Relaxed structures: amorphous SiO2/HfO2 with an oxide layer of 75% Nd and 25% Ga

Each slab has the added oxide between SiO2 below and HfO2 above. Learned potentials melted, quenched and relaxed it. DFT then relaxed only its middle, for up to 12 steps.

A slab (Ga2Hf24Nd6O108Si24), relaxed in r2SCAN:
164
Lattice="10.5 0 0 0 10.5 0 0 0 29" pbc="T T F"
O 4.412 6.795 5.131
O 7.144 5.593 5.232
O 6.762 8.245 5.27
O 9.366 8.758 5.279
O 7.743 0.365 5.465
O 1.712 7.989 5.461
Si 6.051 6.814 5.646
O 9.973 4.476 5.713
O 1.966 5.513 5.667
Si 2.872 6.86 5.851
Si 7.913 9.271 5.859
O 7.751 3.126 6.01
Si 8.308 4.665 6.036
O 5.55 1.588 6.14
Si 0.274 8.526 6.099
Si 7.18 1.645 6.34
Si 0.908 4.649 6.573
O 0.64 10.018 6.59
O 3.124 0.401 6.691
O 1.903 3.441 7.096
Si 4.538 0.977 7.258
O 5.881 6.712 7.258
O 10.245 7.582 7.299
O 8.402 5.485 7.433
O 3.268 7.054 7.429
O 7.734 9.245 7.508
Si 1.796 0.036 7.561
O 4.245 4.676 7.633
O 7.498 1.3 7.918
O 0.429 5.288 8.005
Si 4.544 6.226 8.016
Si 3.195 3.532 8.108
Si 9.655 6.299 8.084
O 5.365 10.351 8.109
O 4.045 2.17 8.216
O 1.057 1.199 8.456
Si 6.973 10.341 8.467
O 2.264 9.379 8.607
O 9.274 6.788 9.539
O 2.724 3.759 9.633
O 4.462 6.506 9.641
Si 0.693 0.82 9.996
O 7.392 10.186 9.98
O 0.269 9.711 10.119
Si 1.904 9.374 10.18
O 10.199 1.841 10.688
O 2.162 0.456 10.775
O 7.673 5.128 10.82
Si 8.456 6.567 10.89
O 2.599 8.123 10.887
Si 3.721 6.879 11.046
O 7.377 7.768 11.038
Si 7.183 9.331 11.316
O 5.478 3.755 11.74
O 7.87 2.604 11.837
Nd 3.24 3.548 11.764
O 5.692 9.752 11.848
Si 7.018 4.05 11.871
O 2.848 5.794 11.858
Si 9.488 2.389 12.041
O 9.519 6.6 12.114
O 4.87 7.34 12.113
O 10.186 3.759 12.437
O 8.275 9.849 12.398
Si 4.95 8.737 12.965
O 0.53 9.476 12.959
O 9.654 1.264 13.227
Ga 9.279 5.125 13.186
O 7.473 4.697 13.327
Si 9.619 10.095 13.316
O 3.432 8.992 13.433
Nd 1.447 7.25 13.606
O 2.095 2.96 13.915
O 6.075 8.914 14.106
Nd 6.871 0.846 14.184
Nd 2.313 0.267 14.297
O 4.576 1.135 14.261
O 10.051 5.823 14.641
O 4.316 3.854 14.739
O 9.109 9.813 14.829
Si 2.697 4.023 15.009
O 2.254 5.573 15.054
Nd 6.077 5.21 15.287
O 1.226 8.622 15.445
O 7.8 6.96 15.466
O 6.544 2.759 15.67
Si 9.092 6.071 15.946
O 5.048 7.114 15.92
Hf 4.588 2.06 16.012
Hf 6.463 8.416 16.081
O 6.373 0.048 16.174
Ga 9.895 8.851 16.286
O 2.952 0.643 16.42
O 2.791 3.325 16.527
O 8.43 4.69 16.477
O 10.016 6.996 16.87
O 8.286 9.078 17.329
Nd 1.954 7.193 17.465
O 5.901 4.822 17.644
Hf 7.382 3.409 17.73
O 8.32 1.631 17.89
O 0.569 1.86 17.92
O 5.651 1.88 17.874
O 0.381 9.202 17.859
O 5.823 8.846 17.994
Hf 1.846 0.155 18.129
O 1.003 5.139 18.097
Hf 7.077 0.037 18.206
Hf 1.915 3.391 18.428
O 2.984 9.134 18.634
O 3.772 6.721 18.852
O 2.929 1.541 19.056
O 8.817 3.788 19.138
O 3.633 3.878 19.376
Hf 5.081 5.335 19.415
O 8.762 6.959 19.436
Hf 9.752 1.744 19.462
Hf 10.023 5.448 19.526
Hf 4.664 8.503 19.506
Hf 9.718 8.688 19.525
Hf 4.726 2.036 19.64
O 8.582 10.421 19.684
O 5.721 0.117 19.909
O 0.758 7.175 19.926
O 0.683 0.147 19.966
O 0.681 3.451 20.049
O 6.148 3.517 19.977
O 5.983 7.027 20.084
O 10.05 1.813 21.629
O 10.049 5.312 21.629
O 10.048 8.813 21.629
O 4.796 1.815 21.653
O 4.795 5.314 21.652
O 4.795 8.813 21.653
O 2.078 1.807 21.838
O 7.323 1.816 21.837
O 2.077 5.308 21.836
O 7.322 5.313 21.837
O 2.078 8.809 21.839
O 7.32 8.814 21.839
Hf 0.963 0.058 22.117
Hf 6.208 0.065 22.134
Hf 0.963 3.558 22.114
Hf 6.208 3.564 22.135
Hf 0.963 7.059 22.114
Hf 6.208 7.063 22.135
Hf 3.543 1.807 23.236
Hf 8.8 1.813 23.217
Hf 3.542 5.308 23.234
Hf 8.8 5.312 23.217
Hf 3.543 8.808 23.236
Hf 8.799 8.812 23.217
O 4.838 0.062 23.609
O 10.091 0.063 23.585
O 4.839 3.562 23.61
O 10.094 3.56 23.585
O 4.839 7.059 23.609
O 10.092 7.063 23.584
O 2.395 0.058 23.657
O 7.652 0.066 23.652
O 2.395 3.558 23.652
O 7.654 3.565 23.653
O 2.395 7.057 23.652
O 7.653 7.062 23.651

A slab (Ga2Hf24Nd6O108Si24), relaxed in r2SCAN:
164
Lattice="10.5 0 0 0 10.5 0 0 0 29" pbc="T T F"
O 4.008 6.889 5.356
O 0.987 2.714 5.494
O 1.86 5.415 5.482
O 1.375 8.033 5.54
O 0.278 0.039 5.687
O 5.607 4.732 5.726
O 6.736 7.254 5.741
O 9.162 8.438 5.894
Si 2.464 6.873 5.953
O 5.872 1.86 6.077
Si 0.933 4.253 6.116
Si 5.41 6.345 6.05
O 9.908 4.815 6.221
Si 0.179 8.973 6.193
Si 1.073 1.298 6.346
O 6.916 9.828 6.34
Si 6.163 3.413 6.544
Si 7.649 8.38 6.532
O 2.594 0.757 6.567
O 7.766 3.491 6.562
Si 6.219 0.589 7.074
Si 8.824 4.387 7.362
O 1.383 4.031 7.645
O 5.21 6.527 7.649
O 2.664 7.051 7.573
O 4.829 0.07 7.77
O 0.377 8.959 7.792
O 0.527 1.597 7.876
Si 3.307 0.58 8.022
O 5.564 3.476 8.044
O 8.032 5.595 8.042
O 7.77 8.082 8.142
O 7.292 1.156 8.186
Si 3.836 6.4 8.5
O 3.392 2.081 8.644
Si 0.557 3.048 8.624
O 9.531 3.603 8.602
O 3.46 4.846 8.623
Si 4.21 3.451 8.908
O 2.446 10.055 8.984
Si 7.952 6.815 9.064
Si 1.01 9.372 9.238
Si 7.504 0.955 9.784
O 9.327 6.64 9.882
O 4.11 7.167 9.878
O 0.217 10.451 10.122
O 1.029 3.107 10.173
O 6.796 6.703 10.179
O 1.044 8.044 10.19
O 8.772 1.859 10.317
O 6.112 1.299 10.471
O 4.567 3.381 10.477
O 8.167 10.097 10.481
Si 0.074 6.955 10.868
Si 9.487 0.51 10.981
Si 5.309 7.063 10.991
O 0.902 5.582 11.062
Si 5.427 2.389 11.436
Si 0.756 4.027 11.498
O 5.25 5.683 11.787
O 5.497 8.326 11.905
Nd 7.679 5.231 11.981
O 9.766 3.801 12.171
O 9.769 7.289 12.231
O 6.463 3.304 12.277
O 4.406 1.562 12.376
O 9.914 0.822 12.493
O 1.887 3.685 12.616
Ga 9.543 2.39 13.424
Nd 4.856 4.63 13.811
Si 9.489 7.693 13.823
O 6.857 5.965 13.86
O 8.144 8.615 13.95
Si 4.172 1.209 13.959
O 2.641 1.746 14.241
Si 1.873 3.163 14.178
Nd 5.802 8.329 14.162
O 0.142 8.707 14.303
O 4.158 10.138 14.333
O 8.2 1.758 14.435
O 9.32 6.303 14.612
O 4.039 6.779 14.618
O 5.193 2.19 14.709
O 0.346 2.977 14.652
O 2.634 4.272 15.093
Nd 2.1 9.225 15.295
Nd 9.011 10.269 15.413
O 6.093 4.357 15.644
Hf 7.715 5.657 15.796
Hf 6.891 2.5 15.875
Ga 2.962 5.984 15.853
O 0.702 0.321 16.01
O 6.738 0.239 16.125
O 8.473 3.796 16.072
O 1.491 6.987 16.1
O 6.66 7.395 16.253
Nd 0.023 3.67 17.038
O 4.029 1.386 17.447
O 3.943 5.892 17.433
O 9.374 5.965 17.417
O 9.351 1.509 17.485
O 9.667 8.98 17.604
O 1.799 9.064 17.619
O 4.673 8.904 17.701
Hf 5.606 0.262 17.782
O 6.686 2.215 17.931
Hf 5.648 6.999 17.92
Hf 0.57 7.226 17.89
Hf 0.578 0.307 18.025
O 6.817 5.313 17.977
O 1.403 2.205 18.208
O 1.333 5.22 18.215
Hf 8.261 1.811 19.1
Hf 3.146 1.853 19.145
Hf 8.358 5.639 19.134
O 7.186 10.463 19.08
Hf 3.011 5.535 19.23
O 7.165 7.491 19.199
Hf 3.155 8.989 19.202
Hf 8.494 8.971 19.262
O 9.137 3.713 19.388
O 1.92 7.338 19.419
O 1.982 0.137 19.528
O 3.907 3.722 19.631
O 4.497 0.213 19.709
O 9.688 0.227 19.701
O 4.425 7.131 19.693
O 9.712 7.22 19.684
O 3.2 1.956 21.345
O 8.45 1.96 21.334
O 3.2 5.456 21.345
O 8.454 5.462 21.331
O 3.196 8.963 21.346
O 8.45 8.97 21.331
O 0.481 1.961 21.537
O 5.728 1.958 21.539
O 0.482 5.458 21.533
O 5.728 5.461 21.532
O 0.479 8.962 21.538
O 5.725 8.961 21.532
Hf 4.611 0.209 21.828
Hf 9.865 0.212 21.819
Hf 4.614 3.709 21.826
Hf 9.867 3.708 21.816
Hf 4.613 7.21 21.826
Hf 9.869 7.21 21.814
Hf 1.951 1.957 22.931
Hf 7.205 1.958 22.922
Hf 1.95 5.455 22.929
Hf 7.204 5.461 22.916
Hf 1.949 8.959 22.932
Hf 7.203 8.961 22.918
O 3.247 0.208 23.307
O 8.499 0.212 23.294
O 3.248 3.705 23.302
O 6.058 3.713 23.347
O 8.498 3.711 23.287
O 0.806 7.207 23.347
O 3.248 7.208 23.302
O 6.059 7.211 23.345
O 8.501 7.213 23.284
O 0.804 0.21 23.352
O 6.057 0.207 23.351
O 0.803 3.71 23.352

A slab (Ga2Hf24Nd6O108Si24), relaxed in r2SCAN:
164
Lattice="10.5 0 0 0 10.5 0 0 0 29" pbc="T T F"
O 7.545 0.778 5.057
O 10.329 0.141 5.173
O 1.851 8.677 5.284
O 4.796 1.503 5.4
O 2.401 5.958 5.502
O 2.276 0.732 5.55
O 6.737 3.185 5.569
Si 8.825 0.057 5.785
Si 6.364 1.635 5.814
O 4.416 7.71 5.786
O 8.548 8.969 5.78
Si 2.773 7.508 5.938
Si 1.202 10.078 5.878
O 6.147 5.694 5.98
O 2.776 3.269 6.061
Si 3.366 1.736 6.167
O 0.393 4.509 6.516
Si 2.027 4.667 6.47
Si 6.69 4.343 6.681
O 9.346 6.672 6.721
Si 5.548 6.995 6.742
Si 8.456 7.984 7.046
O 8.212 4.478 7.224
O 8.913 0.657 7.317
Si 9.656 5.201 7.332
O 6.854 7.806 7.254
O 6.475 1.238 7.396
O 2.497 7.604 7.537
O 0.888 9.844 7.468
O 3.584 1.217 7.683
O 5.593 3.934 7.823
O 2.55 5.073 7.958
O 4.798 6.534 8.102
Si 7.773 1.135 8.379
Si 3.217 6.475 8.448
O 9.142 8.653 8.35
Si 0.05 9.358 8.771
O 10.115 5.268 8.879
O 7.631 2.612 9.105
Si 6.423 3.73 9.277
O 0.269 2.811 9.352
O 7.45 0.109 9.61
O 10.282 0.218 9.576
Nd 4.217 0.856 9.655
O 0.958 8.38 9.68
O 3.605 9.244 9.73
O 6.825 5.193 9.752
O 3.075 6.808 10.039
Si 10.409 4.232 10.092
Si 0.625 1.459 10.181
O 5.308 3.111 10.368
Si 2.436 8.383 10.357
O 2.177 1.231 10.46
Nd 5.546 6.582 10.858
O 6.344 8.592 10.851
O 1.233 4.668 10.95
Si 7.398 9.781 11.031
O 9.212 4.181 11.13
O 10.34 1.636 11.594
O 8.793 9.139 11.618
O 3.61 4.561 11.898
O 2.295 8.619 11.933
Si 4.94 3.595 11.951
O 6.859 0.313 12.203
Si 2.024 4.492 12.342
O 6.06 4.671 12.389
O 4.725 2.287 12.807
O 8.217 6.814 12.926
Si 0.469 1.972 13.008
O 1.803 2.949 12.974
Nd 8.26 4.583 13.008
Si 8.761 8.312 13.052
Ga 1.285 9.267 13.273
O 1.61 5.52 13.485
O 1.138 0.594 13.59
O 10.285 8.304 13.675
Si 6.836 0.01 13.833
O 9.805 2.7 13.832
O 7.795 9.196 14.043
Nd 3.412 1.042 14.119
O 5.315 10.109 14.316
O 7.364 1.254 14.719
O 2.41 8.869 14.675
Nd 1.168 6.853 15.226
Ga 8.829 2.162 15.322
O 8.23 3.956 15.453
Nd 4.256 8.809 16.03
O 3.307 0.593 16.301
O 9.697 6.058 16.328
O 10.049 1.443 16.408
Si 8.288 5.223 16.447
O 6.914 6.058 16.436
O 3.112 6.736 16.35
O 1.124 7.663 17.983
O 8.4 4.823 18.069
O 4.881 7.565 18.052
O 4.911 10.117 18.125
O 4.905 2.182 18.196
O 8.087 2.204 18.175
O 1.314 5.078 18.178
O 8.177 10.181 18.218
O 1.269 0.072 18.285
Hf 3.221 0.898 18.258
Hf 9.828 0.942 18.271
O 4.724 5.033 18.253
Hf 3.049 6.322 18.291
O 8.294 7.372 18.337
Hf 6.466 6.325 18.44
Hf 10.086 6.398 18.502
Hf 6.527 1.042 18.666
O 2.77 2.582 19.342
O 10.202 2.565 19.484
Hf 1.25 9.006 19.638
Hf 4.732 3.639 19.659
Hf 8.27 3.583 19.694
O 2.992 7.782 19.749
Hf 4.79 8.84 19.741
Hf 8.291 8.832 19.747
Hf 1.275 3.837 19.754
O 6.488 7.737 20.001
O 10.11 7.784 20.007
O 6.518 2.487 20.101
O 6.602 4.989 20.06
O 3.136 10.3 20.1
O 9.977 10.276 20.145
O 3.04 5.001 20.198
O 9.981 5.054 20.152
O 6.5 10.259 20.218
O 1.281 3.875 21.833
O 4.783 3.875 21.83
O 8.285 3.877 21.828
O 1.275 9.127 21.826
O 4.784 9.125 21.826
O 8.294 9.127 21.826
O 1.282 1.154 22.02
O 4.783 1.15 22.021
O 8.285 1.153 22.017
O 1.28 6.401 22.022
O 4.781 6.4 22.022
O 8.282 6.403 22.017
Hf 3.03 0.039 22.309
Hf 6.535 0.038 22.307
Hf 10.033 0.035 22.311
Hf 3.029 5.286 22.315
Hf 6.532 5.287 22.312
Hf 10.03 5.284 22.313
Hf 1.282 2.62 23.415
Hf 4.783 2.622 23.412
Hf 8.285 2.62 23.411
Hf 1.279 7.874 23.41
Hf 4.782 7.873 23.409
Hf 8.284 7.873 23.408
O 3.032 1.474 23.836
O 6.534 1.473 23.835
O 10.032 1.469 23.838
O 3.032 3.915 23.788
O 6.534 3.915 23.783
O 10.028 3.913 23.787
O 3.031 6.726 23.837
O 6.532 6.725 23.836
O 10.029 6.721 23.838
O 3.028 9.166 23.777
O 6.535 9.165 23.777
O 10.033 9.164 23.788

A slab (Ga2Hf24Nd6O108Si24), relaxed in r2SCAN:
164
Lattice="10.5 0 0 0 10.5 0 0 0 29" pbc="T T F"
O 3.939 5.173 5.289
O 6.318 6.711 5.266
O 8.316 8.392 5.445
O 1.421 1.264 5.52
O 9.181 1.003 5.586
O 1.202 4.577 5.584
O 3.978 0.631 5.721
O 0.269 9.429 5.721
O 8.992 4.563 5.783
O 10.44 6.802 5.792
O 5.67 9.144 5.753
O 6.534 1.057 5.945
Si 5.37 5.598 5.958
Si 6.825 8.054 6.027
Si 0.126 0.5 6.104
O 6.305 4.277 6.114
Si 2.709 4.539 6.177
Si 9.786 8.22 6.151
Si 10.389 5.257 6.265
Si 5.329 0.082 6.395
Si 2.78 1.459 6.389
O 3.137 3.019 6.474
Si 7.97 1.132 6.668
Si 7.769 4.099 6.772
O 8.038 2.604 7.303
O 4.993 6.322 7.358
O 2.613 5.385 7.561
O 0.086 0.824 7.716
O 7.034 8.044 7.656
O 9.595 8.329 7.766
O 8.042 10.459 7.779
O 2.591 0.856 7.89
O 10.423 5.112 7.9
O 5.168 0.045 8.018
O 7.86 4.992 8.122
Si 8.206 8.943 8.345
Si 3.793 6.082 8.402
O 3.16 7.573 8.663
Si 1.27 0.757 8.817
Si 9.235 4.966 8.992
O 1.264 9.636 9.058
Si 4.779 0.142 9.611
Si 2.368 8.612 9.584
O 4.268 5.408 9.782
O 9.501 6.315 9.902
O 8.263 9.062 9.94
O 9.208 3.658 9.952
O 1.174 1.625 10.133
O 4.519 1.621 10.121
O 3.535 9.647 10.178
O 8.22 1.246 10.489
O 6.036 10.057 10.52
O 1.509 7.786 10.711
Si 7.638 10.291 10.836
Si 0.139 6.766 11.003
Si 8.784 2.647 11.161
Si 4.505 5.837 11.346
O 0.926 5.417 11.373
Si 0.841 1.236 11.724
O 4.234 7.388 11.652
O 6.032 5.527 11.817
O 0.466 10.196 11.927
O 10.1 2.243 12.054
Nd 4.102 2.556 12.074
O 7.634 3.215 12.125
O 3.535 4.818 12.209
O 9.925 7.501 12.226
O 7.798 9.819 12.362
O 2.248 1.455 12.521
Nd 6.317 7.968 12.534
Nd 2.541 9.114 12.761
Ga 1.94 5.553 12.854
Hf 6.903 4.496 13.489
O 4.793 9.402 13.6
O 8.716 5.313 13.672
Nd 9.613 9.098 13.67
O 2.318 7.069 13.849
O 5.417 3.016 13.92
O 0.946 4.753 14.13
O 5.992 6.31 14.307
O 1.134 9.859 14.491
Si 10.011 5.328 14.61
O 7.719 8.144 14.804
Si 5.096 9.83 15.141
O 10.255 6.859 15.243
O 6.263 0.433 15.251
O 7.208 3.913 15.467
Si 6.595 7.205 15.51
Ga 1.639 6.878 15.591
Hf 5.998 2.338 15.773
O 9.797 4.28 15.854
O 3.781 10.432 15.866
O 5.473 8.391 15.979
Hf 1.678 10.46 16.296
O 2.124 8.385 16.43
O 0.331 1.545 16.603
O 2.617 3.072 16.645
O 7.208 6.337 16.757
O 1.806 5.635 16.982
Hf 0.782 3.539 17.102
O 7.462 2.223 17.305
Hf 8.26 4.272 17.281
O 5.034 2.912 17.41
Nd 8.943 7.855 17.435
O 10.469 9.672 17.387
O 4.614 6.045 17.694
O 7.869 9.947 17.675
Hf 3.554 4.331 17.908
Nd 3.86 8.558 17.873
Hf 9.229 1.014 17.963
O 9.725 5.657 18.086
O 9.628 3.058 18.259
O 2.403 10.328 18.277
O 1.749 4.233 18.953
O 7.14 4.399 18.956
Hf 6.173 2.477 19.118
Hf 0.921 6.104 19.079
Hf 6.039 6.197 19.141
O 2.096 7.677 19.11
O 7.284 7.769 19.085
Hf 0.922 9.425 19.227
O 5.236 0.539 19.298
Hf 6.87 9.849 19.426
O 10.187 0.518 19.635
O 7.71 1.13 19.602
O 4.68 4.106 19.648
O 10.094 7.8 19.581
O 4.819 7.718 19.752
O 0.746 2.448 21.281
O 5.996 2.449 21.284
O 0.746 5.958 21.279
O 5.996 5.954 21.283
O 0.748 9.456 21.28
O 5.997 9.455 21.283
O 3.469 2.459 21.477
O 8.718 2.459 21.477
O 3.469 5.958 21.478
O 8.717 5.958 21.475
O 3.469 9.457 21.476
O 8.72 9.457 21.476
Hf 4.584 0.708 21.766
Hf 9.834 0.708 21.764
Hf 4.583 4.208 21.77
Hf 9.832 4.21 21.766
Hf 4.584 7.709 21.767
Hf 9.834 7.708 21.764
Hf 1.998 2.455 22.866
Hf 7.249 2.455 22.867
Hf 1.997 5.957 22.865
Hf 7.249 5.957 22.868
Hf 1.998 9.456 22.865
Hf 7.25 9.456 22.867
O 0.705 0.708 23.237
O 5.956 0.708 23.239
O 0.706 4.209 23.235
O 5.955 4.207 23.241
O 0.705 7.709 23.237
O 5.955 7.711 23.239
O 3.146 0.707 23.29
O 8.397 0.707 23.29
O 3.146 4.207 23.293
O 8.397 4.209 23.293
O 3.146 7.707 23.291
O 8.397 7.706 23.291

A slab (Ga2Hf24Nd6O108Si24), relaxed in r2SCAN:
164
Lattice="10.5 0 0 0 10.5 0 0 0 29" pbc="T T F"
O 1.486 5.811 5.044
O 1.448 0.438 5.338
O 2.027 2.975 5.3
O 0.643 8.482 5.401
O 9.312 0.175 5.719
O 3.98 1.221 5.715
O 10.128 4.132 5.797
Si 1.259 4.335 5.758
O 6.756 0.891 5.881
Si 2.407 1.551 6.034
Si 1.515 7.2 5.953
O 5.111 9.277 5.962
Si 0.287 9.986 5.96
O 3.102 7.544 6.167
Si 5.26 0.381 6.286
Si 8.188 0.898 6.693
Si 4.492 8.036 6.845
O 8.543 2.497 7.02
O 7.865 5.227 6.974
O 5.612 6.841 7.041
Si 9.067 4.085 7.052
O 1.867 4.511 7.261
O 0.76 6.857 7.359
O 0.387 9.993 7.583
O 2.063 1.444 7.664
Si 6.961 6.324 7.839
O 5.217 0.581 7.887
O 8.077 10.421 8.038
Si 0.943 5.465 8.18
O 10.018 4.666 8.303
O 7.754 7.709 8.272
O 4.125 8.691 8.302
Si 0.948 0.635 8.584
Si 7.801 9.154 8.996
Si 4.861 9.972 8.995
O 10.319 1.614 9.24
O 6.645 5.578 9.239
O 6.287 9.39 9.625
O 1.352 5.619 9.711
O 1.673 10.444 9.832
O 8.956 9.178 10.098
O 4.188 10.399 10.369
Si 9.715 1.942 10.748
O 8.097 2.233 10.688
Si 7.248 5.586 10.766
Ga 0.105 5.017 10.92
O 8.853 5.57 10.92
Si 2.706 0.033 11.045
O 0.04 3.19 11.419
O 6.657 4.268 11.498
O 5.483 2.039 11.61
O 6.785 6.879 11.585
O 9.887 0.612 11.665
Si 9.182 9.609 11.672
O 2.824 1.485 11.785
Si 6.978 2.724 11.782
O 3.435 3.936 12.047
O 2.573 9.265 11.983
O 3.338 6.733 12.066
Ga 1.579 7.684 12.18
Nd 5.617 8.621 12.175
Si 4.083 2.449 12.32
O 0.549 6.137 12.31
O 10.256 8.577 12.324
O 7.738 9.565 12.374
Si 3.557 5.363 12.883
O 7.453 2.365 13.287
Nd 9.004 6.671 13.44
O 4.883 5.313 13.783
O 4.069 2.242 13.909
Nd 1.434 2.645 13.932
O 2.303 5.232 14.014
O 1.28 0.259 14.059
O 1.924 7.979 14.128
O 6.127 7.976 14.241
O 8.432 4.602 14.274
Si 8.24 3.053 14.58
Si 2.283 9.582 14.624
O 3.855 9.877 14.575
O 9.677 2.204 14.757
Si 1.603 6.481 14.896
O 0.064 6.355 15.114
O 8.614 8.653 15.128
Si 7.054 8.384 15.471
Nd 10.018 0.063 15.649
Nd 4.827 1.057 15.74
O 7.287 2.688 15.896
Nd 4.83 5.754 15.894
O 2.289 2.666 15.992
O 2.578 6.487 16.186
O 1.708 9.599 16.154
O 6.522 9.681 16.324
O 6.766 7.032 16.429
O 8.742 0.975 17.732
O 6.173 4.611 17.689
O 0.872 1.03 17.788
O 3.523 0.957 17.792
O 3.555 4.636 17.82
O 6.145 1.212 17.883
Hf 2.084 2.838 17.94
O 0.998 4.6 17.896
O 8.716 4.595 17.898
Hf 7.377 2.908 18.001
O 0.864 8.034 17.989
O 3.468 8.136 17.957
Hf 7.526 6.232 18.136
O 8.422 8.174 18.063
Hf 2.051 6.346 18.211
Hf 2.047 9.778 18.174
Hf 7.389 10.005 18.193
O 5.86 6.526 19.277
Hf 10.024 1.104 19.409
Hf 4.727 1.158 19.417
Hf 10.077 4.535 19.424
Hf 4.778 4.597 19.38
O 5.835 9.718 19.414
Hf 4.608 8.117 19.529
Hf 9.961 8.08 19.458
O 0.655 2.796 19.592
O 5.916 2.93 19.578
O 0.586 6.311 19.717
O 0.597 9.842 19.665
O 3.385 2.821 19.755
O 8.594 2.777 19.77
O 3.341 6.321 19.888
O 8.582 6.327 19.896
O 3.328 9.89 19.909
O 8.568 9.952 19.91
O 9.724 1.105 21.541
O 9.726 4.603 21.544
O 9.729 8.1 21.545
O 4.478 1.096 21.553
O 4.481 4.598 21.55
O 4.482 8.091 21.556
O 1.951 1.091 21.737
O 7.197 1.106 21.744
O 1.951 4.59 21.738
O 7.199 4.608 21.749
O 1.955 8.089 21.744
O 7.2 8.102 21.748
Hf 3.067 2.842 22.03
Hf 8.313 2.855 22.029
Hf 3.069 6.339 22.034
Hf 8.315 6.354 22.034
Hf 3.067 9.842 22.035
Hf 8.312 9.855 22.028
Hf 0.477 1.093 23.125
Hf 5.729 1.101 23.138
Hf 0.479 4.591 23.128
Hf 5.728 4.601 23.14
Hf 0.48 8.091 23.129
Hf 5.73 8.098 23.142
O 4.434 2.85 23.507
O 9.685 2.851 23.501
O 4.431 6.342 23.515
O 9.683 6.349 23.507
O 4.431 9.848 23.514
O 9.682 9.854 23.499
O 1.627 2.839 23.551
O 6.877 2.852 23.56
O 1.624 6.338 23.552
O 6.877 6.354 23.566
O 1.622 9.841 23.552
O 6.874 9.852 23.557

A slab (Ga2Hf24Nd6O108Si24), relaxed in r2SCAN:
164
Lattice="10.5 0 0 0 10.5 0 0 0 29" pbc="T T F"
O 3.78 10.468 5.074
O 1.109 0.936 5.153
O 6.567 9.819 5.333
O 9.047 0.356 5.364
O 8.426 7.992 5.491
Si 2.573 0.771 5.834
Si 8.095 9.594 5.865
Si 10.237 1.318 5.988
O 10.096 2.97 5.998
O 6.473 6.124 5.99
Si 5.128 10.182 5.998
O 3.135 2.263 6.172
O 8.878 5.301 6.237
Si 7.968 6.648 6.347
O 5.051 3.951 6.518
O 5.435 1.147 6.68
O 4.681 8.892 6.883
Si 4.541 2.48 6.968
Si 9.962 4.317 6.96
Si 5.628 5.337 7.141
O 0.673 5.413 7.24
O 2.347 10.496 7.269
O 10.433 0.871 7.543
O 8.275 9.634 7.478
O 4.578 6.407 7.748
O 2.32 7.533 7.658
O 7.896 7.128 7.916
Si 3.906 7.888 7.897
Si 0.96 6.769 8.134
O 10.276 7.886 8.121
O 6.603 4.826 8.339
Si 1.273 0.52 8.374
O 9.624 3.639 8.407
Si 8.754 8.41 8.43
O 4.354 2.448 8.575
O 1.855 1.843 9.126
O 4.043 8.688 9.297
O 1.062 9.936 9.527
Si 3.12 2.713 9.65
O 1.158 6.339 9.673
O 2.688 4.221 9.945
Si 6.679 4.385 9.919
Si 9.537 3.545 9.989
O 8.578 8.479 10.022
O 6.247 2.817 10.257
O 9.293 1.973 10.386
O 8.228 4.424 10.428
O 5.805 5.463 10.742
O 0.346 4.017 10.778
Si 1.73 5.322 10.804
Si 4.356 9.225 10.771
O 5.285 0.094 10.903
O 3.783 2.13 11.031
Si 1.286 9.879 11.127
Si 5.373 1.773 11.152
O 3.254 6.141 11.411
O 5.09 7.992 11.522
Si 9.149 8.72 11.525
O 2.887 9.693 11.466
O 0.3 8.684 11.592
Si 9.514 1.102 11.726
Si 4.854 6.346 11.721
O 0.631 0.722 11.835
O 8.662 10.255 11.762
O 1.043 5.739 12.26
O 5.825 1.946 12.696
O 8.615 7.827 12.739
O 8.998 1.968 12.994
Nd 10.454 3.884 13.217
O 5.073 5.936 13.266
O 2.244 3.844 13.685
Nd 2.662 6.278 13.809
Nd 4.285 0.377 13.856
Ga 7.325 1.843 13.937
O 3.603 8.622 14.015
O 9.053 5.334 14.068
Ga 9.678 7.048 14.065
O 6.66 0.201 14.422
O 0.806 7.675 14.509
O 2.28 1.203 14.605
Si 2.157 2.822 14.959
Nd 6.896 5.494 15.024
O 7.503 3.23 15.063
O 5.921 7.859 15.233
O 0.613 3.099 15.436
Si 4.38 8.346 15.439
Hf 7.537 9.166 15.436
O 8.567 7.353 15.582
Nd 0.987 9.773 15.573
O 9.232 10.157 15.658
O 3.491 3.199 15.804
O 4.376 9.916 15.97
O 3.588 7.046 16.061
Nd 9.22 3.248 16.948
O 7.846 5.266 17.195
O 5.31 5.05 17.438
O 7.506 8.955 17.396
O 2.228 9.286 17.363
O 0.115 1.174 17.489
O 7.926 1.425 17.503
O 10.474 5.375 17.474
O 5.274 1.516 17.623
O 10.257 8.6 17.59
Hf 4.164 3.25 17.685
Hf 9.123 6.848 17.681
Hf 9.07 10.367 17.934
Hf 3.96 6.56 18.039
O 4.82 8.473 17.989
Hf 3.885 10.419 18.047
O 2.8 1.816 18.099
O 2.836 4.707 18.272
Hf 6.674 1.628 19.123
O 7.787 3.389 19.15
Hf 6.689 5.043 19.052
Hf 1.096 5.224 19.123
O 7.7 6.922 19.14
O 2.352 6.998 19.119
Hf 1.23 8.682 19.094
Hf 1.185 1.442 19.164
Hf 6.459 8.625 19.191
O 0.336 3.325 19.474
O 7.709 10.309 19.488
O 5.225 3.365 19.552
O 5.225 6.657 19.636
O 10.359 6.878 19.576
O 2.461 10.283 19.575
O 10.377 10.312 19.622
O 5.203 10.375 19.631
O 1.117 1.583 21.268
O 6.37 1.584 21.273
O 1.12 5.08 21.266
O 6.369 5.085 21.274
O 1.119 8.581 21.268
O 6.372 8.581 21.272
O 3.844 1.586 21.47
O 9.09 1.585 21.461
O 3.842 5.087 21.468
O 9.092 5.087 21.461
O 3.842 8.588 21.47
O 9.094 8.585 21.462
Hf 10.207 3.335 21.748
Hf 10.208 6.836 21.749
Hf 10.207 10.336 21.75
Hf 4.958 3.338 21.759
Hf 4.956 6.838 21.76
Hf 4.958 10.336 21.761
Hf 2.371 1.585 22.854
Hf 7.624 1.583 22.856
Hf 2.37 5.083 22.854
Hf 7.625 5.086 22.855
Hf 2.369 8.584 22.855
Hf 7.626 8.582 22.856
O 1.077 3.336 23.222
O 6.33 3.338 23.231
O 1.077 6.835 23.223
O 6.33 6.84 23.23
O 1.078 10.335 23.223
O 6.332 10.334 23.23
O 3.518 3.336 23.282
O 8.771 3.336 23.274
O 3.516 6.836 23.283
O 8.773 6.834 23.279
O 3.518 10.336 23.285
O 8.773 10.334 23.277
